Relaxed structures from a DFT study of Ge on Ru's site at the top of the slip by 1/3[1-100] on (0001) in Ru (P63/mmc)

They can include metastable forms and reference structures, such as a clean host or a free molecule. Learned potentials proposed many of the starting structures, and made any amorphous part.

A guest at one site (GeRu119), relaxed in r2SCAN with the slip held:
120
Lattice="8.1128 -4.6839 0 0 9.3679 0 0 0.8743 21.4274" pbc="T T T"
Ru 5.409 -1.563 0.99
Ru 1.353 0.779 0.995
Ru 4.056 0.779 0.995
Ru 6.763 0.78 0.994
Ru 0 3.122 1.001
Ru 2.704 3.125 0.987
Ru 5.409 3.122 1.001
Ru 1.351 5.466 0.994
Ru 4.057 5.466 0.994
Ru 6.758 5.464 0.994
Ru 0 7.805 0.99
Ru 2.704 7.809 1.001
Ru 4.054 -0.783 3.137
Ru 6.763 -0.786 3.144
Ru 0.001 1.561 3.128
Ru 2.704 1.563 3.146
Ru 5.408 1.561 3.128
Ru 1.349 3.905 3.128
Ru 4.06 3.905 3.128
Ru 6.758 3.898 3.144
Ru 0.001 6.248 3.138
Ru 5.407 6.248 3.138
Ru 2.704 6.251 3.142
Ru 1.355 8.585 3.137
Ru 6.763 0.775 5.246
Ru 2.704 3.134 5.223
Ru 6.758 5.459 5.246
Ru 5.405 -1.558 5.255
Ru 1.355 0.781 5.252
Ru 4.053 0.781 5.252
Ru 0.009 3.12 5.263
Ru 5.4 3.12 5.263
Ru 1.352 5.461 5.254
Ru 4.057 5.461 5.254
Ru 0.004 7.81 5.255
Ru 2.704 7.812 5.271
Ru 8.109 1.562 7.342
Ru 5.412 6.246 7.342
Ru 8.031 -3.126 7.35
Ru 4.063 -0.798 7.408
Ru 6.764 -0.789 7.36
Ge 2.704 1.582 7.393
Ru 5.49 1.558 7.35
Ru 1.328 3.927 7.39
Ru 4.08 3.927 7.39
Ru 6.757 3.895 7.36
Ru 2.704 6.235 7.35
Ru 1.345 8.57 7.408
Ru 1.349 1.653 9.633
Ru 4.06 1.653 9.633
Ru 6.754 -3.024 9.671
Ru 2.704 -0.714 9.691
Ru 5.422 -0.688 9.681
Ru 8.105 -0.683 9.672
Ru 6.767 1.66 9.671
Ru 2.704 4.002 9.666
Ru 5.416 4.001 9.672
Ru 8.1 3.996 9.681
Ru 1.348 6.344 9.663
Ru 4.06 6.344 9.663
Ru 5.409 -2.249 11.776
Ru 1.354 0.095 11.775
Ru 4.055 0.095 11.775
Ru 6.761 0.095 11.78
Ru 0.009 2.432 11.752
Ru 2.704 2.434 11.753
Ru 5.399 2.432 11.752
Ru 1.352 4.78 11.772
Ru 4.056 4.78 11.772
Ru 6.76 4.779 11.78
Ru -0.001 7.119 11.776
Ru 2.704 7.119 11.767
Ru 6.763 -3.027 13.888
Ru 2.704 -0.688 13.894
Ru 5.407 -0.686 13.887
Ru 1.357 1.657 13.889
Ru 4.051 1.657 13.889
Ru 6.759 1.657 13.888
Ru 0.002 3.996 13.887
Ru 2.704 3.992 13.882
Ru 5.406 3.996 13.887
Ru 1.352 6.339 13.89
Ru 4.057 6.339 13.89
Ru 0.002 8.682 13.887
Ru 5.409 -2.248 16.035
Ru 1.352 0.093 16.035
Ru 4.057 0.093 16.035
Ru 6.761 0.093 16.032
Ru 0 2.436 16.029
Ru 2.704 2.437 16.036
Ru 5.408 2.436 16.029
Ru 1.351 4.778 16.033
Ru 4.057 4.778 16.033
Ru 6.76 4.777 16.032
Ru -0.001 7.12 16.035
Ru 2.704 7.12 16.034
Ru 6.762 -3.029 18.167
Ru 2.704 -0.686 18.168
Ru 5.408 -0.687 18.164
Ru 1.353 1.655 18.163
Ru 4.056 1.655 18.163
Ru 6.76 1.655 18.167
Ru 0.001 3.996 18.166
Ru 2.704 3.998 18.157
Ru 5.408 3.996 18.166
Ru 1.351 6.339 18.166
Ru 4.058 6.339 18.166
Ru 0.001 8.681 18.164
Ru 5.409 -2.248 20.289
Ru 1.353 0.093 20.289
Ru 4.056 0.093 20.289
Ru 6.763 0.093 20.289
Ru 0.002 2.437 20.285
Ru 2.704 2.437 20.303
Ru 5.406 2.437 20.285
Ru 1.352 4.776 20.287
Ru 4.056 4.776 20.287
Ru 6.759 4.777 20.289
Ru -0.001 7.12 20.289
Ru 2.704 7.121 20.284

A guest at one site (GeRu119), relaxed in r2SCAN with the slip held:
120
Lattice="8.1128 -4.6839 0 0 9.3679 0 0 0.8743 21.4274" pbc="T T T"
Ru 5.407 -1.56 0.996
Ru 8.111 -1.554 0.987
Ru 1.352 0.779 1.012
Ru 4.061 0.779 0.986
Ru 6.759 0.779 0.991
Ru 2.707 3.13 0.987
Ru 5.41 3.124 0.996
Ru 8.107 3.119 0.987
Ru 1.352 5.463 0.996
Ru 4.058 5.463 0.991
Ru 6.756 5.463 0.986
Ru 2.71 7.803 0.987
Ru 8.111 -3.124 3.102
Ru 4.058 -0.783 3.137
Ru 6.76 -0.778 3.137
Ru 2.706 1.56 3.102
Ru 5.407 1.561 3.138
Ru 1.352 3.906 3.136
Ru 4.057 3.906 3.137
Ru 6.759 3.901 3.137
Ru 0 6.244 3.133
Ru 2.705 6.244 3.133
Ru 5.41 6.245 3.138
Ru 1.352 8.592 3.111
Ru 5.412 -1.563 5.256
Ge 1.352 0.801 5.292
Ru 4.06 0.763 5.261
Ru 6.762 0.781 5.257
Ru 0.003 3.14 5.262
Ru 2.701 3.14 5.262
Ru 5.405 3.121 5.256
Ru 8.099 3.113 5.259
Ru 6.757 5.447 5.261
Ru 1.352 5.467 5.251
Ru 4.055 5.465 5.257
Ru 2.718 7.796 5.259
Ru 8.069 -3.117 7.419
Ru 4.06 -0.798 7.364
Ru 6.76 -0.769 7.356
Ru 2.748 1.567 7.419
Ru 5.4 1.554 7.357
Ru 1.352 3.917 7.36
Ru 4.057 3.915 7.356
Ru 6.757 3.886 7.364
Ru 0.013 6.241 7.357
Ru 2.691 6.241 7.357
Ru 5.417 6.237 7.357
Ru 1.352 8.599 7.397
Ru 6.762 -3.025 9.661
Ru 2.717 -0.689 9.679
Ru 5.407 -0.684 9.666
Ru 1.352 1.629 9.654
Ru 4.055 1.659 9.661
Ru 6.762 1.656 9.669
Ru 0.005 3.998 9.667
Ru 2.699 3.998 9.667
Ru 5.411 4 9.666
Ru 8.1 3.995 9.679
Ru 4.055 6.34 9.669
Ru 1.352 6.351 9.665
Ru 5.405 -2.248 11.775
Ru 1.352 0.093 11.772
Ru 4.058 0.098 11.769
Ru 6.763 0.091 11.766
Ru 0.003 2.436 11.772
Ru 2.701 2.436 11.772
Ru 5.412 2.436 11.775
Ru 8.111 2.434 11.773
Ru 1.352 4.778 11.765
Ru 4.054 4.775 11.766
Ru 6.76 4.782 11.769
Ru 2.707 7.118 11.773
Ru 6.762 -3.028 13.886
Ru 2.705 -0.687 13.891
Ru 5.408 -0.685 13.888
Ru 1.352 1.651 13.891
Ru 4.055 1.656 13.886
Ru 6.76 1.653 13.889
Ru 0.001 3.998 13.888
Ru 2.703 3.998 13.888
Ru 5.409 3.999 13.888
Ru 8.112 3.997 13.891
Ru 1.352 6.338 13.889
Ru 4.057 6.337 13.889
Ru 5.409 -2.249 16.034
Ru 1.352 0.093 16.032
Ru 4.056 0.094 16.034
Ru 6.761 0.094 16.031
Ru 0 2.436 16.03
Ru 2.704 2.436 16.03
Ru 5.408 2.435 16.034
Ru 8.111 2.436 16.035
Ru 1.352 4.778 16.033
Ru 4.057 4.777 16.031
Ru 6.761 4.778 16.034
Ru 2.706 7.12 16.035
Ru 6.764 -3.03 18.162
Ru 2.704 -0.685 18.163
Ru 5.407 -0.686 18.165
Ru 1.352 1.655 18.171
Ru 4.053 1.654 18.162
Ru 6.76 1.655 18.167
Ru 0.001 3.997 18.161
Ru 2.704 3.997 18.161
Ru 5.41 3.998 18.165
Ru 1.352 6.337 18.164
Ru 4.057 6.339 18.167
Ru 0 8.683 18.163
Ru 5.409 -2.249 20.285
Ru 1.352 0.094 20.292
Ru 4.054 0.095 20.294
Ru 6.761 0.094 20.283
Ru 0.002 2.436 20.29
Ru 2.702 2.436 20.29
Ru 5.409 2.435 20.285
Ru 8.112 2.435 20.284
Ru 1.352 4.775 20.294
Ru 4.056 4.778 20.283
Ru 6.763 4.778 20.294
Ru 2.705 7.119 20.284

A guest at one site (GeRu119), relaxed in r2SCAN with the slip held:
120
Lattice="8.1128 -4.6839 0 0 9.3679 0 0 0.8743 21.4274" pbc="T T T"
Ru 5.41 -1.562 0.991
Ru 8.11 -1.56 0.994
Ru 1.347 0.778 0.964
Ru 4.062 0.778 0.964
Ru 6.76 0.78 0.989
Ru 2.704 3.128 0.969
Ru 5.412 3.124 0.994
Ru 8.111 3.122 0.991
Ru 1.352 5.467 0.989
Ru 4.056 5.467 0.989
Ru 6.761 5.464 0.989
Ru 2.704 7.802 0.99
Ru 8.091 -3.109 3.14
Ru 4.057 -0.804 3.139
Ru 6.759 -0.779 3.141
Ge 2.704 1.555 3.113
Ru 5.43 1.575 3.14
Ru 1.331 3.917 3.138
Ru 4.078 3.917 3.138
Ru 6.762 3.905 3.141
Ru 0.001 6.244 3.14
Ru 2.704 6.243 3.138
Ru 5.408 6.244 3.14
Ru 1.352 8.564 3.139
Ru 5.411 -1.563 5.262
Ru 1.357 0.781 5.286
Ru 4.051 0.781 5.286
Ru 6.761 0.777 5.263
Ru 0 3.126 5.263
Ru 2.704 3.116 5.281
Ru 5.409 3.126 5.263
Ru 8.111 3.121 5.262
Ru 1.356 5.47 5.261
Ru 4.053 5.47 5.261
Ru 6.761 5.461 5.263
Ru 2.704 7.805 5.259
Ru 8.1 -3.124 7.371
Ru 4.069 -0.783 7.375
Ru 6.755 -0.788 7.358
Ru 2.704 1.566 7.351
Ru 5.421 1.56 7.371
Ru 8.11 1.555 7.362
Ru 1.362 3.914 7.373
Ru 4.047 3.914 7.373
Ru 6.766 3.896 7.358
Ru 5.411 6.239 7.362
Ru 2.704 6.253 7.358
Ru 1.339 8.585 7.375
Ru 6.752 -3.025 9.672
Ru 2.704 -0.694 9.666
Ru 5.412 -0.679 9.67
Ru 1.358 1.653 9.67
Ru 4.05 1.653 9.67
Ru 6.769 1.659 9.672
Ru 0.001 3.991 9.668
Ru 2.704 3.989 9.664
Ru 5.408 3.991 9.668
Ru 8.11 4.005 9.67
Ru 1.346 6.343 9.664
Ru 4.063 6.343 9.664
Ru 5.408 -2.247 11.772
Ru 1.354 0.093 11.773
Ru 4.055 0.093 11.773
Ru 6.763 0.094 11.773
Ru 0.002 2.435 11.77
Ru 2.704 2.436 11.772
Ru 5.407 2.435 11.77
Ru 1.352 4.778 11.768
Ru 4.057 4.778 11.768
Ru 6.758 4.778 11.773
Ru 0.001 7.121 11.772
Ru 2.704 7.119 11.771
Ru 6.761 -3.029 13.888
Ru 2.704 -0.687 13.889
Ru 5.409 -0.687 13.888
Ru 1.353 1.655 13.887
Ru 4.055 1.655 13.887
Ru 6.76 1.655 13.888
Ru 0.002 3.997 13.887
Ru 2.704 3.998 13.883
Ru 5.406 3.997 13.887
Ru 1.352 6.338 13.889
Ru 4.057 6.338 13.889
Ru 0 8.681 13.888
Ru 5.409 -2.248 16.033
Ru 1.352 0.094 16.03
Ru 4.056 0.094 16.03
Ru 6.763 0.092 16.034
Ru 0.002 2.437 16.03
Ru 2.704 2.435 16.043
Ru 5.407 2.437 16.03
Ru 1.352 4.777 16.029
Ru 4.056 4.777 16.029
Ru 6.759 4.776 16.034
Ru 0 7.12 16.033
Ru 2.704 7.121 16.032
Ru 6.761 -3.029 18.163
Ru 2.704 -0.685 18.168
Ru 5.409 -0.687 18.163
Ru 1.352 1.654 18.164
Ru 4.056 1.654 18.164
Ru 6.761 1.655 18.163
Ru 0.003 3.996 18.169
Ru 2.704 3.997 18.162
Ru 5.405 3.996 18.169
Ru 1.352 6.339 18.163
Ru 4.057 6.339 18.163
Ru 0 8.681 18.163
Ru 5.409 -2.248 20.283
Ru 8.109 -2.246 20.281
Ru 1.353 0.089 20.283
Ru 4.056 0.089 20.283
Ru 6.763 0.092 20.29
Ru 2.704 2.438 20.302
Ru 5.413 2.438 20.281
Ru 1.348 4.78 20.282
Ru 4.06 4.78 20.282
Ru 6.758 4.776 20.29
Ru 0 7.12 20.283
Ru 2.704 7.122 20.288

A guest at one site (GeRu119), relaxed in r2SCAN with the slip held:
120
Lattice="8.1128 -4.6839 0 0 9.3679 0 0 0.8743 21.4274" pbc="T T T"
Ru 5.41 -1.563 0.994
Ge 1.352 0.782 0.996
Ru 4.082 0.767 0.994
Ru 6.761 0.781 0.994
Ru 5.407 3.121 0.994
Ru 8.091 3.109 0.994
Ru 0.001 3.15 0.994
Ru 2.703 3.15 0.994
Ru 1.352 5.468 0.995
Ru 4.056 5.465 0.994
Ru 6.735 5.451 0.994
Ru 2.727 7.793 0.994
Ru 4.056 -0.779 3.143
Ru 6.758 -0.781 3.142
Ru 5.41 1.562 3.145
Ru 8.112 1.561 3.145
Ru 1.352 3.906 3.143
Ru 4.059 3.903 3.142
Ru 6.761 3.905 3.143
Ru 2.705 6.245 3.145
Ru 5.407 6.246 3.145
Ru 8.111 -3.122 3.165
Ru 2.706 1.562 3.165
Ru 1.352 8.58 3.168
Ru 5.406 -1.559 5.256
Ru 1.352 0.78 5.257
Ru 4.056 0.779 5.266
Ru 6.761 0.778 5.263
Ru 0 3.128 5.261
Ru 2.705 3.128 5.261
Ru 5.411 3.125 5.256
Ru 8.108 3.119 5.268
Ru 1.352 5.466 5.253
Ru 4.057 5.462 5.263
Ru 6.761 5.463 5.266
Ru 2.709 7.803 5.268
Ru 1.352 3.901 7.349
Ru 8.111 -3.113 7.368
Ru 4.049 -0.777 7.361
Ru 6.759 -0.783 7.364
Ru 2.706 1.571 7.368
Ru 5.411 1.558 7.363
Ru 4.058 3.901 7.364
Ru 6.768 3.907 7.361
Ru -0.001 6.24 7.366
Ru 2.705 6.24 7.366
Ru 5.406 6.242 7.363
Ru 1.352 8.584 7.368
Ru 6.759 -3.03 9.666
Ru 2.704 -0.686 9.671
Ru 5.41 -0.687 9.664
Ru 1.352 1.644 9.668
Ru 4.058 1.654 9.666
Ru 6.761 1.658 9.67
Ru 0.001 3.997 9.663
Ru 2.704 3.997 9.663
Ru 5.407 3.997 9.664
Ru 1.352 6.344 9.667
Ru 4.056 6.342 9.67
Ru 0 8.682 9.671
Ru 5.41 -2.248 11.769
Ru 1.352 0.093 11.771
Ru 4.057 0.093 11.77
Ru 6.763 0.093 11.767
Ru 0.001 2.437 11.765
Ru 2.703 2.437 11.765
Ru 5.407 2.436 11.769
Ru 1.352 4.778 11.767
Ru 4.054 4.777 11.767
Ru 6.761 4.777 11.77
Ru 0 7.12 11.771
Ru 2.705 7.12 11.771
Ru 6.763 -3.03 13.884
Ru 2.705 -0.686 13.885
Ru 5.407 -0.686 13.886
Ru 1.352 1.656 13.9
Ru 4.054 1.654 13.884
Ru 6.76 1.655 13.887
Ru 0.002 3.996 13.883
Ru 2.702 3.996 13.883
Ru 5.41 3.998 13.886
Ru 8.112 3.998 13.885
Ru 1.352 6.337 13.886
Ru 4.057 6.339 13.887
Ru 5.408 -2.249 16.029
Ru 1.352 0.092 16.03
Ru 4.055 0.095 16.038
Ru 6.76 0.094 16.029
Ru 0 2.436 16.031
Ru 2.704 2.436 16.031
Ru 5.409 2.435 16.029
Ru 8.112 2.435 16.03
Ru 1.352 4.778 16.037
Ru 4.057 4.778 16.029
Ru 6.762 4.779 16.038
Ru 2.705 7.119 16.03
Ru 6.758 -3.032 18.157
Ru 2.709 -0.689 18.159
Ru 5.407 -0.686 18.167
Ru 1.352 1.655 18.176
Ru 4.059 1.652 18.157
Ru 6.761 1.655 18.163
Ru 0.001 4.002 18.156
Ru 2.704 4.002 18.156
Ru 5.41 3.998 18.167
Ru 8.108 3.995 18.159
Ru 1.352 6.338 18.167
Ru 4.057 6.339 18.163
Ru 5.408 -2.247 20.284
Ru 8.11 -2.246 20.262
Ru 1.352 0.09 20.263
Ru 4.058 0.093 20.29
Ru 6.758 0.093 20.284
Ru 2.708 2.438 20.262
Ru 5.409 2.437 20.284
Ru 1.352 4.78 20.286
Ru 4.059 4.777 20.284
Ru 6.76 4.777 20.29
Ru 0.002 7.118 20.283
Ru 2.703 7.118 20.283

A guest at one site (GeRu119), relaxed in r2SCAN with the slip held:
120
Lattice="8.1128 -4.6839 0 0 9.3679 0 0 0.8743 21.4274" pbc="T T T"
Ru 5.406 -1.559 0.992
Ru 8.112 -1.555 1.001
Ru 1.352 0.78 0.981
Ru 4.061 0.779 1.004
Ru 6.76 0.78 0.998
Ru 2.706 3.129 1.001
Ru 5.411 3.125 0.992
Ru 8.108 3.118 1.003
Ru 1.352 5.462 0.992
Ru 4.057 5.464 0.998
Ru 6.756 5.463 1.004
Ru 2.709 7.802 1.003
Ru 4.053 -0.781 3.137
Ru 6.76 -0.779 3.143
Ru 0.001 1.562 3.14
Ru 2.703 1.562 3.14
Ru 5.409 1.56 3.145
Ru 8.111 1.561 3.143
Ru 1.352 3.902 3.135
Ru 4.057 3.905 3.143
Ru 6.764 3.903 3.137
Ru 2.706 6.245 3.143
Ru 5.408 6.244 3.145
Ru 1.352 8.587 3.142
Ru 5.407 -1.56 5.258
Ru 8.112 -1.561 5.26
Ru 1.352 0.783 5.253
Ru 4.052 0.778 5.263
Ru 6.76 0.782 5.258
Ru 2.705 3.122 5.26
Ru 5.41 3.124 5.258
Ru 1.352 5.462 5.259
Ru 4.057 5.466 5.258
Ru 6.765 5.462 5.263
Ru 0.003 7.806 5.264
Ru 2.702 7.806 5.264
Ru 8.105 -3.118 7.367
Ru 4.056 -0.786 7.362
Ru 6.761 -0.777 7.36
Ru 2.712 1.566 7.367
Ru 5.402 1.56 7.362
Ru 1.352 3.901 7.356
Ru 4.056 3.907 7.36
Ru 6.761 3.898 7.362
Ru 0.005 6.241 7.362
Ru 2.7 6.241 7.362
Ru 5.415 6.244 7.362
Ru 1.352 8.597 7.371
Ru 6.76 -3.031 9.663
Ru 2.705 -0.685 9.663
Ru 5.406 -0.682 9.666
Ru 1.352 1.646 9.674
Ru 4.057 1.653 9.663
Ru 6.761 1.656 9.667
Ru 0.002 3.994 9.657
Ru 2.702 3.994 9.657
Ru 5.411 4.002 9.666
Ru 1.352 6.341 9.666
Ru 4.057 6.34 9.667
Ru -0.001 8.683 9.663
Ru 5.409 -2.248 11.766
Ru 1.352 0.091 11.772
Ru 4.056 0.095 11.773
Ru 6.762 0.093 11.764
Ru 0.002 2.435 11.768
Ru 2.702 2.435 11.768
Ru 5.408 2.436 11.766
Ru 1.352 4.779 11.769
Ru 4.055 4.777 11.764
Ru 6.761 4.779 11.773
Ru 0 7.12 11.768
Ru 2.705 7.12 11.768
Ru 6.757 -3.031 13.879
Ru 2.71 -0.689 13.882
Ru 5.407 -0.685 13.889
Ru 1.352 1.653 13.903
Ru 4.06 1.653 13.879
Ru 6.76 1.653 13.882
Ru 0.001 4.003 13.878
Ru 2.703 4.003 13.878
Ru 5.41 3.999 13.889
Ru 8.107 3.995 13.882
Ru 1.352 6.336 13.89
Ru 4.057 6.337 13.882
Ru 5.409 -2.248 16.029
Ru 8.107 -2.246 16
Ru 1.352 0.088 16.002
Ru 4.059 0.093 16.032
Ru 6.76 0.094 16.032
Ru 2.71 2.438 16
Ru 5.408 2.436 16.029
Ru 1.352 4.783 16.03
Ru 4.058 4.778 16.032
Ru 6.758 4.777 16.032
Ru 0 7.118 16.029
Ru 2.704 7.118 16.029
Ru 6.742 -3.042 18.165
Ru 2.725 -0.697 18.166
Ru 5.41 -0.689 18.167
Ru 4.075 1.642 18.165
Ge 1.352 1.657 18.154
Ru 6.762 1.655 18.165
Ru 0.002 4.019 18.164
Ru 2.702 4.019 18.164
Ru 5.407 3.995 18.167
Ru 8.093 3.987 18.166
Ru 1.352 6.343 18.167
Ru 4.055 6.339 18.165
Ru 5.407 -2.248 20.293
Ru 8.112 -2.248 20.32
Ru 1.352 0.093 20.319
Ru 4.058 0.093 20.291
Ru 6.759 0.094 20.292
Ru 2.705 2.436 20.32
Ru 5.41 2.436 20.293
Ru 1.352 4.781 20.29
Ru 4.058 4.778 20.292
Ru 6.759 4.777 20.291
Ru 0 7.117 20.294
Ru 2.704 7.117 20.294
